Relaxed structures: Fm-3m Pt(100) on Pnnm OsP2(101)

9 cells of Pt(100) on 2 of OsP2(101), with [01-1] along [11-1]; the film is strained by −0.1% and −0.5% in the plane and +0.7% along its normal. The learned potential PET-MAD placed the film on the substrate, for up to three pairs of terminations. DFT then relaxed up to 6 Å on each side of the interface, with the rest of the substrate held and the rest of the film rigid, and the same atoms of each slab alone.

The interface (Os36P72Pt54), relaxed in r2SCAN+rVV10:
162
Lattice="5.8719 5.8946 0 -5.8719 5.8946 0 0 0 46.08" pbc="T T F"
P -0.726 3.721 6.665
P -3.664 5.129 6.661
P 2.208 5.129 6.661
P -0.726 9.616 6.665
Os -2.878 3.023 7.07
Os 2.994 3.023 7.07
Os 0.06 5.828 7.072
Os 0.06 11.723 7.072
P 0.787 2.197 7.176
P -2.147 6.655 7.177
P 3.725 6.655 7.177
P 0.787 8.091 7.176
P -2.217 3.693 9.098
P 3.655 3.693 9.098
P 0.72 5.153 9.098
P 0.72 11.048 9.098
Os 1.428 2.942 9.514
Os -1.505 5.903 9.517
Os 4.367 5.903 9.517
Os 1.428 8.837 9.514
P -0.774 2.198 9.909
P -3.706 6.647 9.908
P 2.166 6.647 9.908
P -0.774 8.093 9.909
P -3.682 3.696 11.607
P 2.19 3.696 11.607
P -0.746 5.146 11.607
P 5.126 5.146 11.607
Os -0.029 2.947 12.02
Os -2.964 5.895 12.02
Os 2.908 5.895 12.02
Os -0.029 8.842 12.02
P 0.689 0.748 12.433
P 0.689 6.643 12.433
P -2.247 8.094 12.433
P 3.625 8.094 12.433
P 0.727 3.696 14.147
P -2.209 5.146 14.147
P 3.663 5.146 14.147
P 0.727 9.59 14.147
Os -1.492 2.947 14.56
Os -4.428 5.895 14.56
Os 1.444 5.895 14.56
Os -1.492 8.842 14.56
P 2.162 2.199 14.973
P -0.774 6.643 14.973
P 5.098 6.643 14.973
P 2.162 8.094 14.973
P -0.736 3.696 16.686
P -3.672 5.146 16.686
P 2.2 5.146 16.686
P -0.736 9.59 16.686
Os 2.917 2.947 17.1
Os -0.019 5.895 17.1
Os 5.853 5.895 17.1
Os 2.917 8.842 17.1
P 0.698 2.199 17.513
P -2.238 6.643 17.513
P 3.634 6.643 17.513
P 0.698 8.094 17.513
P -2.2 3.696 19.226
P 3.672 3.696 19.226
P 0.736 5.146 19.226
P 0.736 11.041 19.226
Os 1.454 2.947 19.64
Os -1.482 5.895 19.64
Os 4.39 5.895 19.64
Os 1.454 8.842 19.64
P -0.765 2.199 20.053
P -3.701 6.643 20.053
P 2.171 6.643 20.053
P -0.765 8.094 20.053
P -3.663 3.696 21.766
P 2.209 3.696 21.766
P -0.727 5.146 21.766
P -0.727 11.041 21.766
Os -0.01 2.947 22.18
Os -2.946 5.895 22.18
Os 2.926 5.895 22.18
Os -0.01 8.842 22.18
P 0.708 0.748 22.593
P 0.708 6.643 22.593
P -2.228 8.094 22.593
P 3.644 8.094 22.593
P 0.731 3.699 24.315
P 3.656 5.13 24.305
P -2.201 5.152 24.324
P 0.728 9.586 24.304
Os -1.484 2.955 24.702
Os -4.42 5.88 24.677
Os 1.44 5.893 24.748
Os -1.48 8.831 24.735
P 2.168 2.189 25.114
P 5.103 6.639 25.068
P 2.173 8.09 25.129
P -0.746 6.636 25.206
P -3.739 5.116 26.828
P -0.808 3.737 26.914
P -0.791 9.617 26.89
P 2.166 5.1 27.016
Os 5.84 5.921 27.111
Os -2.967 8.771 27.207
Os 2.903 8.807 27.201
Os -0.081 5.901 27.411
P 3.67 6.638 27.531
P 0.679 2.211 27.591
P -2.32 6.585 27.619
P 0.695 8.195 27.707
Pt -0.253 3.574 29.401
Pt 1.807 5.404 29.445
Pt -4.052 7.52 29.548
Pt 1.751 9.586 29.53
Pt -2.103 5.547 29.645
Pt 3.674 7.461 29.635
Pt -0.148 7.495 29.704
Pt -2.039 9.492 29.679
Pt -0.19 11.437 29.728
Pt -0.159 1.66 31.579
Pt -2.128 3.561 31.583
Pt 1.771 3.57 31.589
Pt -0.13 5.482 31.605
Pt 3.677 5.548 31.618
Pt -4.049 5.558 31.609
Pt -0.122 9.441 31.649
Pt -2.115 7.51 31.661
Pt 1.781 7.483 31.654
Pt -0.175 3.558 33.591
Pt -2.112 5.534 33.589
Pt 1.788 5.521 33.616
Pt -4.084 7.504 33.596
Pt -0.161 7.491 33.618
Pt 3.754 7.499 33.587
Pt -2.114 9.475 33.584
Pt 1.803 9.482 33.6
Pt -0.17 11.441 33.552
Pt -0.164 1.605 35.548
Pt -2.121 3.57 35.548
Pt 1.793 3.57 35.548
Pt -4.079 5.535 35.548
Pt -0.164 5.535 35.548
Pt 3.751 5.535 35.548
Pt -2.121 7.5 35.548
Pt 1.793 7.5 35.548
Pt -0.164 9.465 35.548
Pt -0.164 3.569 37.519
Pt -2.121 5.534 37.519
Pt 1.794 5.534 37.519
Pt -4.078 7.499 37.519
Pt -0.164 7.499 37.519
Pt 3.751 7.499 37.519
Pt -2.121 9.464 37.519
Pt 1.794 9.464 37.519
Pt -0.164 11.429 37.519
Pt -0.164 1.605 39.441
Pt -2.122 3.57 39.441
Pt 1.793 3.57 39.441
Pt -4.079 5.534 39.441
Pt -0.164 5.534 39.441
Pt 3.75 5.534 39.441
Pt -2.122 7.499 39.441
Pt 1.793 7.499 39.441
Pt -0.164 9.464 39.441

The strained slab of Fm-3m Pt(100) alone (Pt54), relaxed in r2SCAN+rVV10:
54
Lattice="5.8719 5.8946 0 -5.8719 5.8946 0 0 0 23.04" pbc="T T F"
Pt -0.246 3.528 6.649
Pt -2.203 5.493 6.649
Pt 1.711 5.494 6.649
Pt -4.16 7.458 6.649
Pt -0.246 7.459 6.649
Pt 3.669 7.458 6.649
Pt -2.204 9.424 6.649
Pt 1.711 9.423 6.649
Pt -0.246 11.388 6.649
Pt -0.246 1.564 8.587
Pt -2.203 3.528 8.586
Pt 1.712 3.529 8.586
Pt -4.16 5.493 8.586
Pt -0.246 5.494 8.586
Pt 3.669 5.494 8.586
Pt -2.203 7.459 8.586
Pt 1.711 7.458 8.586
Pt -0.246 9.423 8.586
Pt -0.246 3.529 10.546
Pt -2.203 5.493 10.546
Pt 1.711 5.494 10.546
Pt -4.16 7.458 10.546
Pt -0.246 7.458 10.546
Pt 3.668 7.458 10.546
Pt -2.204 9.423 10.546
Pt 1.711 9.423 10.546
Pt -0.246 11.388 10.546
Pt -0.246 1.564 12.503
Pt -2.203 3.529 12.503
Pt 1.711 3.529 12.503
Pt -4.161 5.493 12.503
Pt -0.246 5.493 12.503
Pt 3.669 5.493 12.503
Pt -2.203 7.458 12.503
Pt 1.711 7.458 12.503
Pt -0.246 9.423 12.503
Pt -0.246 3.528 14.475
Pt -2.203 5.492 14.475
Pt 1.711 5.492 14.475
Pt -4.161 7.457 14.475
Pt -0.246 7.457 14.475
Pt 3.669 7.457 14.475
Pt -2.203 9.422 14.475
Pt 1.711 9.422 14.475
Pt -0.246 11.387 14.475
Pt -0.246 1.563 16.397
Pt -2.204 3.528 16.397
Pt 1.711 3.528 16.397
Pt -4.161 5.493 16.397
Pt -0.246 5.493 16.397
Pt 3.668 5.493 16.397
Pt -2.204 7.458 16.397
Pt 1.711 7.458 16.397
Pt -0.246 9.422 16.397
